Ru3IrGa4 (R-3m)

This crystal was modelled from Ru3PtGa4 (R-3m; itself a constructed crystal) by replacing Pt by Ir.

The geometry is from r2SCAN (VASP, 500 eV cutoff) under symmetry constraints. Values from the machine-learned potential SevenNet-l3i5 follow a separate relaxation.

Computing times, on virtual CPUs of a shared Intel Xeon server
Method | k-points | One run
r2SCAN (VASP) | 10×10×10 | not given
r2SCAN (GPAW) | 10×10×10 | 8.6 min on 8 CPUs
rMS-RPBEl (VASP) | 10×10×10 | not given
SevenNet-l3i5 | n/a | under 1 s on 1 CPU
One run is the wall time to compute the 8-atom cell from scratch, at fixed geometry with those k-points, plus any analysis of its bands, orbitals and charges, which differs between methods.

The density of states is a broadened average over interpolated bands, and can be 20% or more from the value at the Fermi level itself.

The crystal is trigonal (R-3m). Its primitive cell in JSON:
{"lattice_angstrom": [[-4.2492, 0.0, 0.0], [2.1246, -3.6799, 0.0], [2.1246, 1.2266, 6.9471]], "species": ["Ga", "Ga", "Ga", "Ga", "Ru", "Ru", "Ru", "Ir"], "fractional": [[0.2476, 0.1238, 0.3713], [0.7524, 0.8762, 0.6287], [0.7475, 0.3738, 0.1213], [0.2525, 0.6262, 0.8787], [0.0, 0.0, 0.0], [0.4977, 0.2489, 0.7466], [0.5023, 0.7511, 0.2534], [0.0, 0.5, 0.5]]}

At 0 K, SevenNet-l3i5 finds no imaginary vibration in a supercell of 32 atoms.

Property | r2SCAN | SevenNet-l3i5
Formation energy (eV/atom) | −0.398 | −0.364
Volume per atom (Å³) | 13.58 | 14.02
Bulk modulus (GPa) | n/a | 204
Density of states at E_F (states/eV per atom) | 0.65 | n/a

It has no band gap in r2SCAN, and the states at the Fermi level are mainly Ru d.